Relaxed structures from a DFT study of Rh on Ru's site at the coherent twin boundary on (10-12) in Ru (P63/mmc)

They can include metastable forms and reference structures, such as a clean host or a free molecule. Learned potentials proposed many of the starting structures, and made any amorphous part.

A guest at one site (RhRu263), relaxed in r2SCAN:
264
Lattice="8.1128 -6.3332 0 8.1128 6.3332 0 0 0 34.8499" pbc="T T T"
Ru 2.703 -0.397 0.46
Ru 5.407 -0.398 0.461
Ru 8.113 -0.397 0.461
Ru 10.818 -0.398 0.461
Ru 13.522 -0.397 0.46
Ru 8.113 5.925 0.454
Ru 5.403 -4.145 0.978
Rh 8.113 -4.148 0.979
Ru 10.823 -4.145 0.978
Ru 5.404 2.187 0.98
Ru 8.113 2.185 0.98
Ru 10.822 2.187 0.98
Ru 4.056 -2.138 2.017
Ru 6.758 -2.129 2.025
Ru 9.468 -2.129 2.025
Ru 12.17 -2.138 2.017
Ru 6.76 4.192 2.017
Ru 9.466 4.192 2.017
Ru 1.353 0.45 2.562
Ru 14.873 0.45 2.562
Ru 4.056 0.454 2.558
Ru 6.758 0.455 2.558
Ru 9.467 0.455 2.558
Ru 12.169 0.454 2.558
Ru 5.409 -3.86 3.616
Ru 8.113 -3.855 3.626
Ru 10.817 -3.86 3.616
Ru 5.408 2.474 3.616
Ru 8.113 2.47 3.615
Ru 10.817 2.474 3.616
Ru 2.702 -1.267 4.106
Ru 5.407 -1.27 4.109
Ru 8.113 -1.27 4.111
Ru 10.819 -1.27 4.109
Ru 13.524 -1.267 4.106
Ru 8.113 5.061 4.111
Ru 1.352 0.718 5.191
Ru 4.056 0.719 5.19
Ru 6.76 0.719 5.19
Ru 9.465 0.719 5.19
Ru 12.169 0.719 5.19
Ru 14.873 0.718 5.191
Ru 4.059 -3.035 5.721
Ru 6.761 -3.035 5.721
Ru 9.465 -3.035 5.721
Ru 12.167 -3.035 5.721
Ru 6.762 3.3 5.722
Ru 9.464 3.3 5.722
Ru 2.705 -1.036 6.687
Ru 5.409 -1.038 6.688
Ru 8.113 -1.036 6.69
Ru 10.817 -1.038 6.688
Ru 13.521 -1.036 6.687
Ru 8.113 5.296 6.69
Ru 8.113 -4.641 7.33
Ru 2.705 1.694 7.331
Ru 5.409 1.695 7.331
Ru 8.113 1.694 7.33
Ru 10.817 1.695 7.331
Ru 13.521 1.694 7.331
Ru 4.057 -2.749 8.641
Ru 6.761 -2.748 8.641
Ru 9.465 -2.748 8.641
Ru 12.169 -2.749 8.641
Ru 1.352 -0.16 8.639
Ru 4.057 -0.16 8.639
Ru 6.76 -0.159 8.64
Ru 9.466 -0.159 8.64
Ru 12.169 -0.16 8.639
Ru 14.873 -0.16 8.639
Ru 6.761 3.585 8.641
Ru 9.465 3.585 8.641
Ru 8.113 -4.641 9.95
Ru 2.704 1.692 9.95
Ru 5.408 1.693 9.949
Ru 10.818 1.693 9.949
Ru 13.521 1.692 9.95
Ru 8.113 1.692 9.95
Ru 2.704 -1.036 10.59
Ru 5.409 -1.036 10.591
Ru 8.113 -1.035 10.59
Ru 10.817 -1.036 10.591
Ru 13.521 -1.036 10.59
Ru 8.113 5.298 10.59
Ru 4.057 -3.033 11.559
Ru 6.761 -3.033 11.559
Ru 9.465 -3.033 11.559
Ru 12.169 -3.033 11.559
Ru 6.761 3.3 11.559
Ru 9.465 3.3 11.559
Ru 1.352 0.719 12.091
Ru 4.056 0.719 12.091
Ru 6.761 0.719 12.091
Ru 9.465 0.719 12.091
Ru 12.169 0.719 12.091
Ru 14.874 0.719 12.091
Ru 2.704 -1.271 13.169
Ru 5.409 -1.271 13.169
Ru 8.113 -1.271 13.169
Ru 10.817 -1.271 13.169
Ru 13.521 -1.271 13.169
Ru 8.113 5.062 13.169
Ru 5.409 -3.86 13.664
Ru 8.113 -3.86 13.664
Ru 10.817 -3.86 13.664
Ru 5.408 2.473 13.664
Ru 8.113 2.473 13.664
Ru 10.817 2.473 13.664
Ru 1.352 0.454 14.721
Ru 4.056 0.454 14.722
Ru 6.761 0.454 14.721
Ru 9.465 0.454 14.721
Ru 12.169 0.454 14.722
Ru 14.874 0.454 14.721
Ru 4.056 -2.139 15.262
Ru 6.761 -2.138 15.262
Ru 9.465 -2.138 15.262
Ru 12.169 -2.139 15.262
Ru 6.761 4.195 15.262
Ru 9.465 4.195 15.262
Ru 5.409 -4.147 16.299
Ru 8.113 -4.147 16.299
Ru 10.817 -4.147 16.299
Ru 5.409 2.186 16.299
Ru 8.113 2.186 16.3
Ru 10.817 2.186 16.299
Ru 2.704 -0.397 16.819
Ru 5.409 -0.397 16.819
Ru 8.113 -0.397 16.819
Ru 10.817 -0.397 16.819
Ru 13.521 -0.397 16.819
Ru 8.113 5.936 16.819
Ru 4.056 -2.417 17.885
Ru 6.761 -2.417 17.885
Ru 9.465 -2.417 17.885
Ru 12.169 -2.417 17.885
Ru 6.761 3.916 17.885
Ru 9.465 3.916 17.885
Ru 6.761 -5.001 18.405
Ru 9.465 -5.001 18.405
Ru 4.056 1.332 18.405
Ru 6.761 1.332 18.405
Ru 9.465 1.332 18.405
Ru 12.169 1.332 18.405
Ru 2.704 -0.676 19.442
Ru 5.409 -0.676 19.442
Ru 8.113 -0.676 19.442
Ru 10.817 -0.676 19.442
Ru 13.521 -0.676 19.442
Ru 8.113 5.657 19.442
Ru 5.409 -3.269 19.983
Ru 8.113 -3.269 19.983
Ru 10.817 -3.269 19.983
Ru 5.409 3.064 19.983
Ru 8.113 3.064 19.983
Ru 10.817 3.064 19.983
Ru 1.352 1.045 21.04
Ru 4.056 1.045 21.04
Ru 6.761 1.045 21.04
Ru 9.465 1.045 21.04
Ru 12.169 1.045 21.04
Ru 14.873 1.045 21.04
Ru 4.056 -1.544 21.535
Ru 6.761 -1.544 21.535
Ru 9.465 -1.544 21.535
Ru 12.169 -1.544 21.535
Ru 6.761 4.789 21.535
Ru 9.465 4.789 21.535
Ru 5.409 -3.533 22.614
Ru 8.113 -3.533 22.614
Ru 10.817 -3.533 22.614
Ru 5.409 2.8 22.614
Ru 8.113 2.8 22.614
Ru 10.817 2.8 22.614
Ru 8.113 -6.114 23.145
Ru 2.704 0.219 23.145
Ru 5.409 0.219 23.145
Ru 8.113 0.219 23.144
Ru 10.817 0.219 23.145
Ru 13.521 0.219 23.145
Ru 4.056 -1.779 24.114
Ru 6.761 -1.779 24.114
Ru 9.465 -1.779 24.114
Ru 12.169 -1.779 24.114
Ru 6.761 4.554 24.113
Ru 9.465 4.554 24.113
Ru 6.761 -4.509 24.755
Ru 9.465 -4.509 24.755
Ru 4.056 1.824 24.755
Ru 6.761 1.824 24.755
Ru 9.465 1.824 24.755
Ru 12.169 1.824 24.755
Ru 5.409 -2.656 26.064
Ru 8.113 -2.656 26.064
Ru 10.817 -2.656 26.064
Ru 2.704 -0.067 26.065
Ru 5.408 -0.067 26.065
Ru 8.113 -0.066 26.067
Ru 10.817 -0.067 26.065
Ru 13.522 -0.067 26.065
Ru 5.409 3.677 26.064
Ru 8.113 3.677 26.064
Ru 10.817 3.677 26.064
Ru 8.113 6.266 26.065
Ru 6.761 -4.508 27.374
Ru 9.465 -4.508 27.374
Ru 4.056 1.825 27.374
Ru 6.761 1.825 27.373
Ru 9.465 1.825 27.373
Ru 12.169 1.825 27.374
Ru 4.057 -1.78 28.015
Ru 6.761 -1.78 28.015
Ru 9.465 -1.78 28.015
Ru 12.169 -1.78 28.015
Ru 6.761 4.552 28.015
Ru 9.465 4.552 28.015
Ru 8.113 -6.114 28.985
Ru 2.703 0.217 28.983
Ru 5.409 0.218 28.984
Ru 8.113 0.217 28.983
Ru 10.817 0.218 28.984
Ru 13.522 0.217 28.983
Ru 5.408 -3.535 29.516
Ru 8.113 -3.534 29.516
Ru 10.818 -3.535 29.516
Ru 5.409 2.799 29.514
Ru 8.113 2.799 29.517
Ru 10.816 2.799 29.514
Ru 4.057 -1.544 30.595
Ru 6.761 -1.545 30.594
Ru 9.465 -1.545 30.594
Ru 12.169 -1.544 30.595
Ru 6.76 4.789 30.594
Ru 9.465 4.789 30.594
Ru 1.354 1.045 31.088
Ru 4.056 1.047 31.087
Ru 6.761 1.043 31.088
Ru 9.465 1.043 31.088
Ru 12.169 1.047 31.087
Ru 14.871 1.045 31.088
Ru 5.408 -3.27 32.145
Ru 8.113 -3.27 32.146
Ru 10.818 -3.27 32.145
Ru 5.41 3.064 32.146
Ru 8.113 3.062 32.147
Ru 10.816 3.064 32.146
Ru 2.706 -0.676 32.686
Ru 5.411 -0.681 32.691
Ru 8.113 -0.676 32.686
Ru 10.814 -0.681 32.691
Ru 13.52 -0.676 32.686
Ru 8.113 5.654 32.686
Ru 6.758 -5.009 33.715
Ru 9.468 -5.009 33.715
Ru 4.059 1.331 33.723
Ru 6.76 1.332 33.725
Ru 9.466 1.332 33.725
Ru 12.167 1.331 33.723
Ru 4.056 -2.417 34.243
Ru 6.755 -2.415 34.241
Ru 9.47 -2.415 34.241
Ru 12.17 -2.417 34.243
Ru 6.761 3.915 34.245
Ru 9.464 3.915 34.245

A guest at one site (RhRu263), relaxed in r2SCAN:
264
Lattice="8.1128 -6.3332 0 8.1128 6.3332 0 0 0 34.8499" pbc="T T T"
Ru 2.709 -0.397 0.461
Ru 5.403 -0.4 0.463
Rh 8.113 -0.399 0.46
Ru 10.823 -0.4 0.463
Ru 13.516 -0.397 0.461
Ru 8.113 5.936 0.46
Ru 5.408 -4.147 0.98
Ru 8.113 -4.147 0.979
Ru 10.818 -4.147 0.98
Ru 5.41 2.185 0.979
Ru 8.113 2.198 0.986
Ru 10.815 2.185 0.979
Ru 4.056 -2.139 2.017
Ru 6.755 -2.141 2.02
Ru 9.47 -2.141 2.02
Ru 12.169 -2.139 2.017
Ru 6.762 4.196 2.016
Ru 9.464 4.196 2.016
Ru 1.353 0.454 2.557
Ru 4.054 0.456 2.56
Ru 6.759 0.462 2.57
Ru 9.466 0.462 2.57
Ru 12.172 0.456 2.56
Ru 14.872 0.454 2.557
Ru 5.411 -3.856 3.611
Ru 8.113 -3.861 3.616
Ru 10.814 -3.856 3.611
Ru 5.408 2.472 3.616
Ru 8.113 2.475 3.616
Ru 10.818 2.472 3.616
Ru 2.703 -1.272 4.109
Ru 5.408 -1.271 4.111
Ru 8.113 -1.271 4.109
Ru 10.818 -1.271 4.111
Ru 13.522 -1.272 4.109
Ru 8.113 5.064 4.11
Ru 1.352 0.72 5.19
Ru 4.056 0.717 5.19
Ru 6.759 0.72 5.19
Ru 9.467 0.72 5.19
Ru 12.169 0.717 5.19
Ru 14.874 0.72 5.19
Ru 4.057 -3.033 5.719
Ru 6.76 -3.032 5.721
Ru 9.465 -3.032 5.721
Ru 12.169 -3.033 5.719
Ru 6.761 3.301 5.721
Ru 9.465 3.301 5.721
Ru 2.704 -1.034 6.69
Ru 5.408 -1.035 6.689
Ru 8.113 -1.036 6.689
Ru 10.817 -1.035 6.689
Ru 13.522 -1.034 6.69
Ru 8.113 5.298 6.689
Ru 8.113 -4.639 7.331
Ru 2.704 1.693 7.329
Ru 5.409 1.694 7.33
Ru 8.113 1.692 7.329
Ru 10.817 1.694 7.33
Ru 13.521 1.693 7.329
Ru 4.057 -2.748 8.642
Ru 6.76 -2.748 8.639
Ru 9.465 -2.748 8.639
Ru 12.169 -2.748 8.642
Ru 1.353 -0.159 8.641
Ru 4.056 -0.159 8.641
Ru 6.761 -0.159 8.64
Ru 9.465 -0.159 8.64
Ru 12.17 -0.159 8.641
Ru 14.873 -0.159 8.641
Ru 6.761 3.586 8.641
Ru 9.465 3.586 8.641
Ru 8.113 -4.639 9.948
Ru 2.704 1.694 9.949
Ru 5.408 1.694 9.949
Ru 8.113 1.693 9.949
Ru 10.817 1.694 9.949
Ru 13.522 1.694 9.949
Ru 2.704 -1.036 10.591
Ru 5.409 -1.036 10.591
Ru 8.113 -1.036 10.59
Ru 10.817 -1.036 10.591
Ru 13.521 -1.036 10.591
Ru 8.113 5.297 10.591
Ru 4.057 -3.034 11.559
Ru 6.761 -3.034 11.56
Ru 9.465 -3.034 11.56
Ru 12.169 -3.034 11.559
Ru 6.761 3.299 11.559
Ru 9.465 3.299 11.559
Ru 1.352 0.718 12.091
Ru 4.056 0.718 12.091
Ru 6.761 0.718 12.091
Ru 9.465 0.718 12.091
Ru 12.169 0.718 12.091
Ru 14.874 0.718 12.091
Ru 2.704 -1.271 13.17
Ru 5.409 -1.271 13.169
Ru 8.113 -1.271 13.169
Ru 10.817 -1.271 13.169
Ru 13.521 -1.271 13.17
Ru 8.113 5.062 13.169
Ru 5.409 -3.861 13.664
Ru 8.113 -3.86 13.664
Ru 10.817 -3.861 13.664
Ru 5.409 2.473 13.664
Ru 8.113 2.473 13.664
Ru 10.817 2.473 13.664
Ru 1.352 0.454 14.722
Ru 4.056 0.454 14.722
Ru 6.761 0.454 14.721
Ru 9.465 0.454 14.721
Ru 12.169 0.454 14.722
Ru 14.874 0.454 14.722
Ru 4.056 -2.139 15.262
Ru 6.761 -2.139 15.262
Ru 9.465 -2.139 15.262
Ru 12.169 -2.139 15.262
Ru 6.761 4.194 15.262
Ru 9.465 4.194 15.262
Ru 5.409 -4.147 16.3
Ru 8.113 -4.147 16.3
Ru 10.817 -4.147 16.3
Ru 5.409 2.186 16.3
Ru 8.113 2.186 16.299
Ru 10.817 2.186 16.3
Ru 2.704 -0.398 16.819
Ru 5.409 -0.398 16.819
Ru 8.113 -0.398 16.819
Ru 10.817 -0.398 16.819
Ru 13.521 -0.398 16.819
Ru 8.113 5.935 16.819
Ru 4.056 -2.418 17.885
Ru 6.761 -2.418 17.886
Ru 9.465 -2.418 17.886
Ru 12.169 -2.418 17.885
Ru 6.761 3.915 17.885
Ru 9.465 3.915 17.885
Ru 6.761 -5.002 18.405
Ru 9.465 -5.002 18.405
Ru 4.056 1.331 18.405
Ru 6.761 1.331 18.405
Ru 9.465 1.331 18.405
Ru 12.169 1.331 18.405
Ru 2.704 -0.677 19.442
Ru 5.409 -0.677 19.442
Ru 8.113 -0.677 19.442
Ru 10.817 -0.677 19.442
Ru 13.521 -0.677 19.442
Ru 8.113 5.656 19.442
Ru 5.409 -3.27 19.983
Ru 8.113 -3.27 19.983
Ru 10.817 -3.27 19.983
Ru 5.409 3.063 19.983
Ru 8.113 3.063 19.983
Ru 10.817 3.063 19.983
Ru 1.352 1.045 21.04
Ru 4.056 1.045 21.04
Ru 6.761 1.045 21.04
Ru 9.465 1.045 21.04
Ru 12.169 1.045 21.04
Ru 14.873 1.045 21.04
Ru 4.056 -1.544 21.535
Ru 6.761 -1.544 21.535
Ru 9.465 -1.544 21.535
Ru 12.169 -1.544 21.535
Ru 6.761 4.789 21.535
Ru 9.465 4.789 21.535
Ru 5.409 -3.534 22.613
Ru 8.113 -3.534 22.613
Ru 10.817 -3.534 22.613
Ru 5.409 2.799 22.613
Ru 8.113 2.799 22.613
Ru 10.817 2.799 22.613
Ru 8.113 -6.115 23.145
Ru 2.704 0.218 23.145
Ru 5.409 0.218 23.145
Ru 8.113 0.218 23.145
Ru 10.817 0.218 23.145
Ru 13.521 0.218 23.145
Ru 4.057 -1.78 24.114
Ru 6.761 -1.78 24.114
Ru 9.465 -1.78 24.114
Ru 12.169 -1.78 24.114
Ru 6.76 4.553 24.114
Ru 9.465 4.553 24.114
Ru 6.761 -4.509 24.755
Ru 9.465 -4.509 24.755
Ru 4.057 1.824 24.755
Ru 6.761 1.824 24.755
Ru 9.465 1.824 24.755
Ru 12.169 1.824 24.755
Ru 5.409 -2.656 26.064
Ru 8.113 -2.657 26.064
Ru 10.817 -2.656 26.064
Ru 2.704 -0.067 26.065
Ru 5.409 -0.067 26.064
Ru 8.113 -0.067 26.065
Ru 10.817 -0.067 26.064
Ru 13.521 -0.067 26.065
Ru 5.408 3.677 26.064
Ru 8.113 3.677 26.064
Ru 10.817 3.677 26.064
Ru 8.113 6.266 26.063
Ru 6.761 -4.51 27.373
Ru 9.465 -4.51 27.373
Ru 4.056 1.825 27.374
Ru 6.76 1.825 27.374
Ru 9.465 1.825 27.374
Ru 12.17 1.825 27.374
Ru 4.057 -1.78 28.015
Ru 6.761 -1.78 28.015
Ru 9.465 -1.78 28.015
Ru 12.169 -1.78 28.015
Ru 6.76 4.552 28.015
Ru 9.466 4.552 28.015
Ru 8.113 -6.116 28.984
Ru 2.704 0.217 28.982
Ru 5.408 0.218 28.984
Ru 8.113 0.219 28.984
Ru 10.817 0.218 28.984
Ru 13.522 0.217 28.982
Ru 5.408 -3.533 29.517
Ru 8.113 -3.535 29.514
Ru 10.817 -3.533 29.517
Ru 5.408 2.799 29.517
Ru 8.113 2.8 29.514
Ru 10.818 2.799 29.517
Ru 4.058 -1.543 30.594
Ru 6.762 -1.543 30.593
Ru 9.464 -1.543 30.593
Ru 12.168 -1.543 30.594
Ru 6.761 4.789 30.593
Ru 9.465 4.789 30.593
Ru 1.353 1.044 31.088
Ru 4.056 1.045 31.088
Ru 6.761 1.045 31.087
Ru 9.465 1.045 31.087
Ru 12.17 1.045 31.088
Ru 14.872 1.044 31.088
Ru 5.407 -3.271 32.147
Ru 8.113 -3.272 32.144
Ru 10.819 -3.271 32.147
Ru 5.412 3.06 32.149
Ru 8.113 3.064 32.146
Ru 10.814 3.06 32.149
Ru 2.705 -0.678 32.686
Ru 5.409 -0.676 32.688
Ru 8.113 -0.684 32.676
Ru 10.817 -0.676 32.688
Ru 13.521 -0.678 32.686
Ru 8.113 5.659 32.687
Ru 6.759 -5.001 33.725
Ru 9.467 -5.001 33.725
Ru 4.056 1.332 33.724
Ru 6.761 1.337 33.72
Ru 9.465 1.337 33.72
Ru 12.17 1.332 33.724
Ru 4.056 -2.418 34.244
Ru 6.758 -2.426 34.236
Ru 9.468 -2.426 34.236
Ru 12.17 -2.418 34.244
Ru 6.76 3.918 34.244
Ru 9.466 3.918 34.244
